Relaxed structures from a DFT study of these cases:
- Mg in place of one Al atom in the top plane of the Al/Sc-terminated Al3Sc(111) surface
- Mg in place of one Al atom 2.5 Å below the Al/Sc-terminated Al3Sc(111) surface
- Mg in place of one Al atom 4.9 Å below the Al/Sc-terminated Al3Sc(111) surface

They can include metastable forms, forms that only their symmetry keeps from distorting, and reference structures, such as a clean host or a free molecule. Many lattices were held, and may come from another functional. Learned potentials proposed many of the starting structures, and made any amorphous part.

A slab (53 Al, 1 Mg and 18 Sc atoms), relaxed in rev-vdW-DF2 with the first 24 atoms held:
72
Lattice="10.0212 0 0 -5.0106 8.6786 0 0 0 25.3" pbc="T T F"
Sc 3.34 0 5.5
Al 8.351 0 5.5
Al 0.835 1.446 5.5
Al 5.846 1.446 5.5
Sc -1.67 2.893 5.5
Al 3.34 2.893 5.5
Al 0.835 4.339 5.5
Al 5.846 4.339 5.5
Al -1.67 5.786 5.5
Sc 3.34 5.786 5.5
Al -4.176 7.232 5.5
Al 0.835 7.232 5.5
Al 1.67 0 7.862
Sc 6.681 0 7.862
Al -0.835 1.446 7.862
Al 4.176 1.446 7.862
Sc 1.67 2.893 7.862
Al 6.681 2.893 7.862
Al -0.835 4.339 7.862
Al 4.175 4.339 7.862
Sc -3.34 5.786 7.862
Al 1.67 5.786 7.862
Al -0.835 7.232 7.862
Al 4.175 7.232 7.862
Al 5.016 0.001 10.242
Sc 10.02 0 10.237
Al 7.516 1.447 10.243
Al 2.502 1.451 10.239
Al 0.004 2.893 10.244
Sc 5.011 2.892 10.237
Al -2.508 4.343 10.243
Al 2.505 4.339 10.238
Sc 0.001 5.788 10.237
Al 5.017 5.785 10.239
Al -2.505 7.232 10.238
Al 2.503 7.238 10.242
Sc 3.341 0.004 12.616
Al 8.35 0.001 12.616
Al 0.829 1.438 12.619
Al 5.847 1.446 12.616
Sc -1.669 2.895 12.631
Al 3.341 2.896 12.603
Al 0.835 4.342 12.606
Al 5.841 4.331 12.618
Al -1.669 5.788 12.606
Sc 3.342 5.789 12.616
Al -4.174 7.235 12.603
Al 0.833 7.229 12.622
Sc 1.674 2.899 14.943
Sc -3.338 5.793 14.943
Al 1.71 0.001 15.008
Sc 6.684 0.008 14.982
Al 4.165 1.432 15.018
Al -0.842 1.471 15.04
Al 6.705 2.9 15.04
Al -0.847 4.32 15.025
Al 4.155 4.375 15.007
Al 1.697 5.786 15.014
Al 4.166 7.216 15.019
Al -0.85 7.257 15.014
Sc 4.957 2.922 17.294
Sc -0.003 5.783 17.29
Sc -4.961 8.648 17.294
Al 4.915 0.017 17.474
Al 2.505 1.434 17.476
Al 0.035 2.889 17.506
Al 2.49 4.366 17.537
Al 7.492 4.369 17.507
Al 4.998 5.78 17.476
Al -2.476 7.233 17.537
Al 2.565 7.159 17.474
Mg 7.52 1.455 17.795

A slab (53 Al, 1 Mg and 18 Sc atoms), relaxed in rev-vdW-DF2 with the first 24 atoms held:
72
Lattice="10.0212 0 0 -5.0106 8.6786 0 0 0 25.3" pbc="T T F"
Sc 3.34 0 5.5
Al 8.351 0 5.5
Al 0.835 1.446 5.5
Al 5.846 1.446 5.5
Sc -1.67 2.893 5.5
Al 3.34 2.893 5.5
Al 0.835 4.339 5.5
Al 5.846 4.339 5.5
Al -1.67 5.786 5.5
Sc 3.34 5.786 5.5
Al -4.176 7.232 5.5
Al 0.835 7.232 5.5
Al 1.67 0 7.862
Sc 6.681 0 7.862
Al -0.835 1.446 7.862
Al 4.176 1.446 7.862
Sc 1.67 2.893 7.862
Al 6.681 2.893 7.862
Al -0.835 4.339 7.862
Al 4.175 4.339 7.862
Sc -3.34 5.786 7.862
Al 1.67 5.786 7.862
Al -0.835 7.232 7.862
Al 4.175 7.232 7.862
Sc 0.002 0.005 10.24
Al 5.016 0.001 10.244
Al 7.514 1.443 10.228
Al 2.507 1.452 10.242
Al 0.008 2.894 10.237
Sc 5.014 2.897 10.24
Al -2.509 4.347 10.237
Al 2.508 4.341 10.242
Sc 0.001 5.788 10.239
Al 5.015 5.79 10.242
Al -2.505 7.235 10.242
Al 2.504 7.238 10.244
Sc 3.341 0.007 12.629
Al 5.846 1.44 12.608
Al 0.831 1.452 12.622
Al 3.35 2.895 12.607
Sc 8.343 2.88 12.587
Al 0.843 4.335 12.609
Al 5.852 4.339 12.622
Al -1.679 5.791 12.609
Sc 3.345 5.79 12.629
Al -4.179 7.241 12.607
Al 0.832 7.228 12.628
Al 3.335 8.676 12.608
Al 1.7 0.006 15.024
Sc 6.686 0.011 14.962
Al 4.179 1.421 15.032
Al -0.841 1.463 15.013
Sc 1.715 2.875 14.963
Al 6.696 2.897 15.012
Al 4.164 4.369 15.024
Sc 6.641 5.816 14.963
Al 4.151 7.224 15.032
Mg -0.838 4.336 15.064
Al 1.716 5.791 15.072
Al -0.855 7.275 15.072
Sc 0.007 0.01 17.302
Sc 5.014 2.906 17.302
Sc 0.02 5.823 17.427
Al 4.996 0.028 17.533
Al 2.522 1.438 17.508
Al 7.532 1.477 17.539
Al 0.004 2.889 17.549
Al 7.509 4.342 17.549
Al 2.518 4.372 17.549
Al 4.993 5.797 17.507
Al 2.534 7.235 17.533
Al -2.485 7.26 17.548

A slab (53 Al, 1 Mg and 18 Sc atoms), relaxed in rev-vdW-DF2 with the first 24 atoms held:
72
Lattice="10.0212 0 0 -5.0106 8.6786 0 0 0 25.3" pbc="T T F"
Sc 3.34 0 5.5
Al 8.351 0 5.5
Al 0.835 1.446 5.5
Al 5.846 1.446 5.5
Sc -1.67 2.893 5.5
Al 3.34 2.893 5.5
Al 0.835 4.339 5.5
Al 5.846 4.339 5.5
Al -1.67 5.786 5.5
Sc 3.34 5.786 5.5
Al -4.176 7.232 5.5
Al 0.835 7.232 5.5
Al 1.67 0 7.862
Sc 6.681 0 7.862
Al -0.835 1.446 7.862
Al 4.176 1.446 7.862
Sc 1.67 2.893 7.862
Al 6.681 2.893 7.862
Al -0.835 4.339 7.862
Al 4.175 4.339 7.862
Sc -3.34 5.786 7.862
Al 1.67 5.786 7.862
Al -0.835 7.232 7.862
Al 4.175 7.232 7.862
Sc -0.004 0.005 10.241
Al 2.5 1.447 10.244
Al 7.513 1.451 10.247
Al 0.008 2.894 10.241
Sc 4.999 2.873 10.208
Al -2.501 4.336 10.24
Al 2.51 4.34 10.247
Sc 0.006 5.785 10.241
Al 5.005 5.788 10.24
Al -2.506 7.231 10.245
Al 2.501 7.24 10.242
Al 0.003 8.674 10.244
Sc 3.343 0.006 12.632
Al 8.355 0.004 12.619
Al 0.844 1.436 12.625
Al 5.851 1.434 12.609
Sc -1.628 2.875 12.632
Al 3.326 2.892 12.609
Al 0.836 4.344 12.619
Mg 5.843 4.336 12.642
Al -1.657 5.791 12.637
Sc 3.302 5.814 12.632
Al -4.179 7.247 12.637
Al 0.819 7.235 12.626
Al 1.702 0.015 15.037
Al 4.164 1.431 15.047
Al -0.846 1.47 15.036
Sc 1.664 2.897 14.965
Al -0.85 4.321 15.037
Sc -3.321 5.823 15.044
Al 1.693 5.79 15.037
Al 4.164 7.212 15.037
Al -0.842 7.27 15.038
Sc 1.674 8.677 14.965
Al 6.726 2.894 15.056
Al 4.151 4.38 15.055
Sc 0.002 0.001 17.313
Sc 5.012 2.899 17.326
Sc -0.004 5.79 17.313
Al 4.999 0.007 17.526
Al 2.512 1.443 17.529
Al -0.017 2.897 17.517
Al -2.491 4.322 17.538
Al 4.982 5.793 17.537
Al 2.512 7.223 17.518
Al 7.525 1.469 17.562
Al 2.517 4.36 17.561
Al -2.481 7.278 17.567
